Relaxed surfaces of Ni2Ge (Pnma)

Miller indices refer to the conventional cell with roughly a = 5.1 Å, b = 3.8 Å, c = 7.2 Å. A slab's termination, or an adsorbate's site, needn't be the most stable one. Unless it was free, the lattice is the bulk crystal's, which may come from another functional.

A (100) slab (8 Ge and 16 Ni atoms), relaxed in r2SCAN:
24
Lattice="3.7881 0 0 0 7.1833 0 0 0 23.7271" pbc="T T F"
Ni 0.947 2.205 7.278
Ge 2.841 0.916 7.641
Ge 0.947 4.484 7.746
Ni 0.947 6.831 7.959
Ni 2.841 3.197 8.501
Ni 2.841 5.637 9.04
Ni 0.947 1.537 9.644
Ni 0.947 4.06 10.127
Ge 0.947 6.423 10.318
Ge 2.841 2.751 10.768
Ni 2.841 0.441 11.083
Ni 2.841 5.054 11.569
Ni 0.947 2.129 12.159
Ni 0.947 6.742 12.644
Ge 0.947 4.432 12.959
Ge 2.841 0.76 13.409
Ni 2.841 3.123 13.6
Ni 2.841 5.646 14.083
Ni 0.947 1.546 14.687
Ni 0.947 3.986 15.226
Ni 2.841 0.353 15.768
Ge 2.841 2.7 15.981
Ge 0.947 6.267 16.086
Ni 2.841 4.978 16.449

A (100) slab with H added as an adsorbate (16 Ge, 1 H and 32 Ni atoms), relaxed in r2SCAN with the first 24 atoms held:
49
Lattice="-7.5763 0 0 -3.7881 -7.1833 0 0 0 23.7271" pbc="T T F"
Ni -6.629 -4.978 6.028
Ni -2.841 -4.978 6.028
Ge -8.523 -6.267 6.391
Ge -4.735 -6.267 6.391
Ge -6.629 -2.7 6.496
Ge -2.841 -2.7 6.496
Ni -6.629 -0.353 6.709
Ni -2.841 -0.353 6.709
Ni -8.523 -3.986 7.251
Ni -4.735 -3.986 7.251
Ni -4.735 -1.546 7.79
Ni -0.947 -1.546 7.79
Ni -10.417 -5.646 8.394
Ni -6.629 -5.646 8.394
Ni -6.629 -3.123 8.877
Ni -2.841 -3.123 8.877
Ge -6.629 -0.76 9.068
Ge -2.841 -0.76 9.068
Ge -8.523 -4.432 9.518
Ge -4.735 -4.432 9.518
Ni -8.523 -6.742 9.833
Ni -4.735 -6.742 9.833
Ni -8.523 -2.129 10.319
Ni -4.735 -2.129 10.319
Ni -6.626 -5.046 10.913
Ni -2.844 -5.046 10.913
Ni -6.629 -0.434 11.392
Ni -2.842 -0.434 11.392
Ge -6.624 -2.752 11.707
Ge -2.846 -2.752 11.707
Ge -4.735 -6.388 12.142
Ge -8.523 -6.404 12.171
Ni -4.735 -4.056 12.385
Ni -8.523 -4.042 12.37
Ni -4.735 -1.499 12.82
Ni -0.947 -1.503 12.817
Ni -10.384 -5.65 13.441
Ni -6.663 -5.65 13.441
Ni -6.609 -3.201 13.985
Ni -2.861 -3.201 13.985
Ni -4.735 -6.753 14.506
Ge -6.662 -0.906 14.613
Ge -2.809 -0.906 14.613
Ni -8.523 -6.824 14.7
Ge -8.523 -4.475 14.766
Ge -4.735 -4.412 14.79
Ni -8.523 -2.189 15.165
Ni -4.735 -2.081 15.266
H -4.735 -0.623 16.027

A (100) slab with H added as an adsorbate (16 Ge, 1 H and 32 Ni atoms), relaxed in r2SCAN with the first 24 atoms held:
49
Lattice="-7.5763 0 0 -3.7881 -7.1833 0 0 0 23.7271" pbc="T T F"
Ni -6.629 -4.978 6.028
Ni -2.841 -4.978 6.028
Ge -8.523 -6.267 6.391
Ge -4.735 -6.267 6.391
Ge -6.629 -2.7 6.496
Ge -2.841 -2.7 6.496
Ni -6.629 -0.353 6.709
Ni -2.841 -0.353 6.709
Ni -8.523 -3.986 7.251
Ni -4.735 -3.986 7.251
Ni -4.735 -1.546 7.79
Ni -0.947 -1.546 7.79
Ni -10.417 -5.646 8.394
Ni -6.629 -5.646 8.394
Ni -6.629 -3.123 8.877
Ni -2.841 -3.123 8.877
Ge -6.629 -0.76 9.068
Ge -2.841 -0.76 9.068
Ge -8.523 -4.432 9.518
Ge -4.735 -4.432 9.518
Ni -8.523 -6.742 9.833
Ni -4.735 -6.742 9.833
Ni -8.523 -2.129 10.319
Ni -4.735 -2.129 10.319
Ni -6.642 -5.078 10.909
Ni -2.828 -5.078 10.909
Ni -6.629 -0.457 11.392
Ni -2.841 -0.457 11.392
Ge -6.633 -2.77 11.685
Ge -2.838 -2.77 11.685
Ge -4.735 -6.46 12.177
Ge -8.523 -6.448 12.168
Ni -4.735 -4.09 12.303
Ni -8.523 -4.083 12.368
Ni -4.735 -1.57 12.834
Ni -0.947 -1.581 12.846
Ni -10.417 -5.65 13.438
Ni -6.629 -5.65 13.438
Ni -6.633 -3.196 13.944
Ni -2.838 -3.196 13.944
Ni -8.523 -6.85 14.537
Ni -4.735 -6.842 14.542
Ge -8.523 -4.491 14.743
Ge -4.735 -4.495 14.677
Ge -6.643 -0.939 14.857
Ge -2.827 -0.939 14.857
Ni -4.735 -2.218 15.179
Ni -8.523 -2.227 15.25
H -8.523 -2.384 16.705

A (100) slab with S added as an adsorbate (16 Ge, 32 Ni and 1 S atoms), relaxed in r2SCAN with the first 24 atoms held:
49
Lattice="-7.5763 0 0 -3.7881 -7.1833 0 0 0 23.7271" pbc="T T F"
Ni -6.629 -4.978 6.028
Ni -2.841 -4.978 6.028
Ge -8.523 -6.267 6.391
Ge -4.735 -6.267 6.391
Ge -6.629 -2.7 6.496
Ge -2.841 -2.7 6.496
Ni -6.629 -0.353 6.709
Ni -2.841 -0.353 6.709
Ni -8.523 -3.986 7.251
Ni -4.735 -3.986 7.251
Ni -4.735 -1.546 7.79
Ni -0.947 -1.546 7.79
Ni -10.417 -5.646 8.394
Ni -6.629 -5.646 8.394
Ni -6.629 -3.123 8.877
Ni -2.841 -3.123 8.877
Ge -6.629 -0.76 9.068
Ge -2.841 -0.76 9.068
Ge -8.523 -4.432 9.518
Ge -4.735 -4.432 9.518
Ni -8.523 -6.742 9.833
Ni -4.735 -6.742 9.833
Ni -8.523 -2.129 10.319
Ni -4.735 -2.129 10.319
Ni -6.629 -5.052 10.926
Ni -2.841 -5.06 10.911
Ni -6.629 -0.439 11.385
Ni -2.841 -0.433 11.404
Ge -2.841 -2.758 11.655
Ge -6.629 -2.738 11.723
Ge -8.545 -6.406 12.147
Ge -4.713 -6.406 12.147
Ni -8.512 -4.045 12.34
Ni -4.747 -4.045 12.34
Ni -4.743 -1.516 12.866
Ni -0.939 -1.516 12.866
Ni -10.417 -5.545 13.444
Ni -6.629 -5.665 13.454
Ni -2.841 -3.138 13.91
Ni -6.629 -3.17 14.018
Ge -2.841 -0.773 14.436
Ni -8.617 -6.795 14.53
Ni -4.641 -6.795 14.53
Ge -8.491 -4.458 14.703
Ge -4.767 -4.458 14.703
Ge -6.629 -1.016 14.828
Ni -8.64 -2.208 15.335
Ni -4.618 -2.208 15.335
S -2.841 -2.084 16.547

A (100) slab with S added as an adsorbate (16 Ge, 32 Ni and 1 S atoms), relaxed in r2SCAN with the first 24 atoms held:
49
Lattice="-7.5763 0 0 -3.7881 -7.1833 0 0 0 23.7271" pbc="T T F"
Ni -6.629 -4.978 6.028
Ni -2.841 -4.978 6.028
Ge -8.523 -6.267 6.391
Ge -4.735 -6.267 6.391
Ge -6.629 -2.7 6.496
Ge -2.841 -2.7 6.496
Ni -6.629 -0.353 6.709
Ni -2.841 -0.353 6.709
Ni -8.523 -3.986 7.251
Ni -4.735 -3.986 7.251
Ni -4.735 -1.546 7.79
Ni -0.947 -1.546 7.79
Ni -10.417 -5.646 8.394
Ni -6.629 -5.646 8.394
Ni -6.629 -3.123 8.877
Ni -2.841 -3.123 8.877
Ge -6.629 -0.76 9.068
Ge -2.841 -0.76 9.068
Ge -8.523 -4.432 9.518
Ge -4.735 -4.432 9.518
Ni -8.523 -6.742 9.833
Ni -4.735 -6.742 9.833
Ni -8.523 -2.129 10.319
Ni -4.735 -2.129 10.319
Ni -6.644 -5.071 10.906
Ni -2.826 -5.071 10.906
Ni -6.633 -0.455 11.397
Ni -2.837 -0.455 11.397
Ge -6.632 -2.766 11.681
Ge -2.838 -2.766 11.681
Ge -8.523 -6.418 12.147
Ge -4.735 -6.436 12.176
Ni -8.523 -4.055 12.347
Ni -4.735 -4.075 12.307
Ni -4.735 -1.554 12.814
Ni -0.947 -1.51 12.9
Ni -10.432 -5.677 13.431
Ni -6.615 -5.677 13.431
Ni -6.654 -3.224 13.948
Ni -2.816 -3.224 13.948
Ni -8.523 -6.832 14.513
Ni -4.735 -6.794 14.715
Ge -8.523 -4.501 14.73
Ge -4.735 -4.456 14.691
Ge -6.623 -0.947 14.68
Ge -2.848 -0.947 14.68
Ni -4.735 -2.2 15.171
Ni -8.523 -2.222 15.327
S -0.947 -0.562 16.681

A (100) slab (16 Ge and 32 Ni atoms), relaxed in r2SCAN with the first 24 atoms held:
48
Lattice="-7.5763 0 0 -3.7881 -7.1833 0 0 0 23.7271" pbc="T T F"
Ni -6.629 -4.978 6.028
Ni -2.841 -4.978 6.028
Ge -8.523 -6.267 6.391
Ge -4.735 -6.267 6.391
Ge -6.629 -2.7 6.496
Ge -2.841 -2.7 6.496
Ni -6.629 -0.353 6.709
Ni -2.841 -0.353 6.709
Ni -8.523 -3.986 7.251
Ni -4.735 -3.986 7.251
Ni -4.735 -1.546 7.79
Ni -0.947 -1.546 7.79
Ni -10.417 -5.646 8.394
Ni -6.629 -5.646 8.394
Ni -6.629 -3.123 8.877
Ni -2.841 -3.123 8.877
Ge -6.629 -0.76 9.068
Ge -2.841 -0.76 9.068
Ge -8.523 -4.432 9.518
Ge -4.735 -4.432 9.518
Ni -8.523 -6.742 9.833
Ni -4.735 -6.742 9.833
Ni -8.523 -2.129 10.319
Ni -4.735 -2.129 10.319
Ni -6.629 -5.056 10.908
Ni -2.841 -5.056 10.907
Ni -6.629 -0.443 11.395
Ni -2.841 -0.444 11.391
Ge -6.629 -2.755 11.711
Ge -2.841 -2.753 11.71
Ge -8.522 -6.428 12.162
Ge -4.736 -6.428 12.162
Ni -8.524 -4.065 12.353
Ni -4.734 -4.065 12.353
Ni -4.734 -1.541 12.833
Ni -0.948 -1.541 12.832
Ni -10.417 -5.639 13.435
Ni -6.629 -5.638 13.436
Ni -6.629 -3.196 13.978
Ni -2.841 -3.196 13.979
Ni -8.523 -6.832 14.523
Ni -4.735 -6.832 14.523
Ge -8.523 -4.483 14.735
Ge -4.735 -4.483 14.735
Ge -2.841 -0.917 14.839
Ge -6.629 -0.915 14.851
Ni -8.523 -2.205 15.203
Ni -4.735 -2.205 15.203

A (210) slab with H added as an adsorbate (20 Ge, 1 H and 40 Ni atoms), relaxed in r2SCAN with the first 30 atoms held:
61
Lattice="7.1833 0 0 0 9.1308 0 0 0 23.1762" pbc="T T F"
Ge 6.334 1.315 5.664
Ge 4.441 5.88 5.664
Ni 4.045 1.057 6.035
Ni 5.071 3.534 5.953
Ni 6.73 5.622 6.035
Ni 5.704 8.1 5.953
Ge 2.747 2.996 6.221
Ge 0.845 7.561 6.221
Ni 1.46 0.765 6.444
Ni 0.422 3.148 6.405
Ni 2.131 5.331 6.444
Ni 3.17 7.713 6.405
Ge 6.335 4.402 7.916
Ge 4.44 8.968 7.916
Ni 5.677 2.073 7.957
Ni 3.967 4.248 8.035
Ni 5.098 6.638 7.957
Ni 6.808 8.814 8.035
Ni 3.119 1.804 8.328
Ni 0.473 6.369 8.328
Ge 0.793 1.665 8.533
Ge 2.798 6.231 8.533
Ni 1.478 3.986 8.578
Ni 2.114 8.552 8.578
Ge 4.392 2.966 9.947
Ge 6.383 7.531 9.947
Ni 5.07 0.661 10.057
Ni 5.705 5.226 10.057
Ni 6.733 2.817 10.202
Ni 4.042 7.382 10.202
Ni 0.444 0.332 10.496
Ni 3.139 4.89 10.466
Ni 2.112 2.482 10.623
Ni 1.479 7.043 10.621
Ge 2.787 0.178 10.723
Ge 0.806 4.735 10.732
Ni 5.041 3.738 12.098
Ge 4.392 6.043 12.121
Ni 5.691 8.294 12.1
Ge 6.372 1.491 12.168
Ni 4.053 1.341 12.337
Ni 6.728 5.931 12.321
Ni 3.207 8.012 12.628
Ni 1.511 1.098 12.736
Ni 0.353 3.466 12.651
Ni 2.111 5.617 12.73
Ge 0.846 7.894 12.746
Ge 2.732 3.302 12.784
Ni 5.029 6.894 14.219
Ni 6.74 0.003 14.263
Ni 5.702 2.418 14.291
Ge 4.422 0.106 14.433
Ni 4.02 4.483 14.402
Ge 6.354 4.768 14.42
Ni 0.475 6.682 14.634
Ni 3.127 2.049 14.683
Ni 1.453 4.158 14.734
Ni 2.098 8.745 14.713
Ge 0.827 1.808 15.041
Ge 2.748 6.385 15.013
H 4.331 3.038 15.231

A (210) slab with H added as an adsorbate (20 Ge, 1 H and 40 Ni atoms), relaxed in r2SCAN with the first 30 atoms held:
61
Lattice="7.1833 0 0 0 9.1308 0 0 0 23.1762" pbc="T T F"
Ge 6.334 1.315 5.664
Ge 4.441 5.88 5.664
Ni 4.045 1.057 6.035
Ni 5.071 3.534 5.953
Ni 6.73 5.622 6.035
Ni 5.704 8.1 5.953
Ge 2.747 2.996 6.221
Ge 0.845 7.561 6.221
Ni 1.46 0.765 6.444
Ni 0.422 3.148 6.405
Ni 2.131 5.331 6.444
Ni 3.17 7.713 6.405
Ge 6.335 4.402 7.916
Ge 4.44 8.968 7.916
Ni 5.677 2.073 7.957
Ni 3.967 4.248 8.035
Ni 5.098 6.638 7.957
Ni 6.808 8.814 8.035
Ni 3.119 1.804 8.328
Ni 0.473 6.369 8.328
Ge 0.793 1.665 8.533
Ge 2.798 6.231 8.533
Ni 1.478 3.986 8.578
Ni 2.114 8.552 8.578
Ge 4.392 2.966 9.947
Ge 6.383 7.531 9.947
Ni 5.07 0.661 10.057
Ni 5.705 5.226 10.057
Ni 6.733 2.817 10.202
Ni 4.042 7.382 10.202
Ni 0.452 0.321 10.474
Ni 3.14 4.89 10.48
Ni 2.112 2.475 10.626
Ni 1.485 7.036 10.601
Ge 2.791 0.168 10.737
Ge 0.798 4.738 10.733
Ge 6.383 1.482 12.129
Ni 5.078 3.722 12.094
Ge 4.392 6.043 12.14
Ni 5.709 8.305 12.117
Ni 4.054 1.343 12.344
Ni 6.715 5.908 12.36
Ni 0.378 3.453 12.65
Ni 1.492 1.052 12.729
Ni 2.081 5.648 12.712
Ge 0.835 7.877 12.727
Ni 3.209 8.021 12.667
Ge 2.747 3.309 12.763
Ni 5.724 2.357 14.218
Ni 5.061 6.929 14.229
Ni 4.061 4.516 14.275
Ni 6.771 9.096 14.366
Ge 4.426 0.146 14.451
Ge 6.372 4.72 14.471
Ni 3.116 2.068 14.646
Ni 1.511 4.219 14.719
Ni 0.509 6.676 14.676
Ni 2.082 8.691 14.772
Ge 0.822 1.903 14.968
Ge 2.809 6.347 14.99
H 0.531 8.166 15.437

A (210) slab with S added as an adsorbate (20 Ge, 40 Ni and 1 S atoms), relaxed in r2SCAN with the first 30 atoms held:
61
Lattice="7.1833 0 0 0 9.1308 0 0 0 23.1762" pbc="T T F"
Ge 6.334 1.315 5.664
Ge 4.441 5.88 5.664
Ni 4.045 1.057 6.035
Ni 5.071 3.534 5.953
Ni 6.73 5.622 6.035
Ni 5.704 8.1 5.953
Ge 2.747 2.996 6.221
Ge 0.845 7.561 6.221
Ni 1.46 0.765 6.444
Ni 0.422 3.148 6.405
Ni 2.131 5.331 6.444
Ni 3.17 7.713 6.405
Ge 6.335 4.402 7.916
Ge 4.44 8.968 7.916
Ni 5.677 2.073 7.957
Ni 3.967 4.248 8.035
Ni 5.098 6.638 7.957
Ni 6.808 8.814 8.035
Ni 3.119 1.804 8.328
Ni 0.473 6.369 8.328
Ge 0.793 1.665 8.533
Ge 2.798 6.231 8.533
Ni 1.478 3.986 8.578
Ni 2.114 8.552 8.578
Ge 4.392 2.966 9.947
Ge 6.383 7.531 9.947
Ni 5.07 0.661 10.057
Ni 5.705 5.226 10.057
Ni 6.733 2.817 10.202
Ni 4.042 7.382 10.202
Ni 0.451 0.326 10.483
Ni 3.138 4.888 10.464
Ni 2.111 2.473 10.608
Ni 1.483 7.038 10.633
Ge 2.791 0.175 10.731
Ge 0.808 4.733 10.731
Ge 6.372 1.483 12.135
Ni 5.027 3.75 12.133
Ge 4.398 6.04 12.113
Ni 5.695 8.291 12.093
Ni 6.733 5.915 12.333
Ni 4.051 1.323 12.38
Ni 0.365 3.462 12.647
Ni 3.208 7.995 12.641
Ni 1.502 1.082 12.716
Ni 2.115 5.592 12.739
Ge 2.742 3.281 12.781
Ge 0.841 7.871 12.763
Ni 5.69 2.339 14.224
Ni 5.087 6.896 14.199
Ni 6.679 9.01 14.305
Ge 6.347 4.698 14.416
Ge 4.383 0.109 14.458
Ni 4.008 4.503 14.463
Ni 0.501 6.6 14.645
Ni 3.056 2.038 14.746
Ni 2.047 8.774 14.709
Ni 1.44 4.033 14.807
Ge 2.805 6.506 14.925
Ge 0.712 1.719 14.985
S 3.063 3.61 16.215

A (210) slab with S added as an adsorbate (20 Ge, 40 Ni and 1 S atoms), relaxed in r2SCAN with the first 30 atoms held:
61
Lattice="7.1833 0 0 0 9.1308 0 0 0 23.1762" pbc="T T F"
Ge 6.334 1.315 5.664
Ge 4.441 5.88 5.664
Ni 4.045 1.057 6.035
Ni 5.071 3.534 5.953
Ni 6.73 5.622 6.035
Ni 5.704 8.1 5.953
Ge 2.747 2.996 6.221
Ge 0.845 7.561 6.221
Ni 1.46 0.765 6.444
Ni 0.422 3.148 6.405
Ni 2.131 5.331 6.444
Ni 3.17 7.713 6.405
Ge 6.335 4.402 7.916
Ge 4.44 8.968 7.916
Ni 5.677 2.073 7.957
Ni 3.967 4.248 8.035
Ni 5.098 6.638 7.957
Ni 6.808 8.814 8.035
Ni 3.119 1.804 8.328
Ni 0.473 6.369 8.328
Ge 0.793 1.665 8.533
Ge 2.798 6.231 8.533
Ni 1.478 3.986 8.578
Ni 2.114 8.552 8.578
Ge 4.392 2.966 9.947
Ge 6.383 7.531 9.947
Ni 5.07 0.661 10.057
Ni 5.705 5.226 10.057
Ni 6.733 2.817 10.202
Ni 4.042 7.382 10.202
Ni 0.449 0.322 10.457
Ni 3.148 4.901 10.519
Ni 2.105 2.471 10.63
Ni 1.484 7.048 10.632
Ge 2.775 0.165 10.728
Ge 0.804 4.751 10.716
Ge 6.374 1.485 12.095
Ni 5.095 3.726 12.096
Ni 5.771 8.31 12.135
Ge 4.434 6.053 12.176
Ni 4.034 1.373 12.292
Ni 6.748 5.897 12.366
Ni 0.412 3.43 12.603
Ni 3.255 8.016 12.628
Ni 1.445 1.035 12.747
Ge 2.761 3.322 12.747
Ni 2.101 5.666 12.76
Ge 0.872 7.852 12.813
Ni 5.782 2.291 14.207
Ni 4.076 4.5 14.287
Ge 4.437 0.201 14.36
Ge 6.391 4.605 14.399
Ni 5.069 6.982 14.363
Ni 6.807 9.026 14.536
Ni 3.149 2.091 14.635
Ni 1.538 4.125 14.711
Ni 0.577 6.516 14.72
Ni 2.187 8.667 14.731
Ge 0.893 1.81 15.036
Ge 2.859 6.32 15.06
S 6.422 7.515 16.031
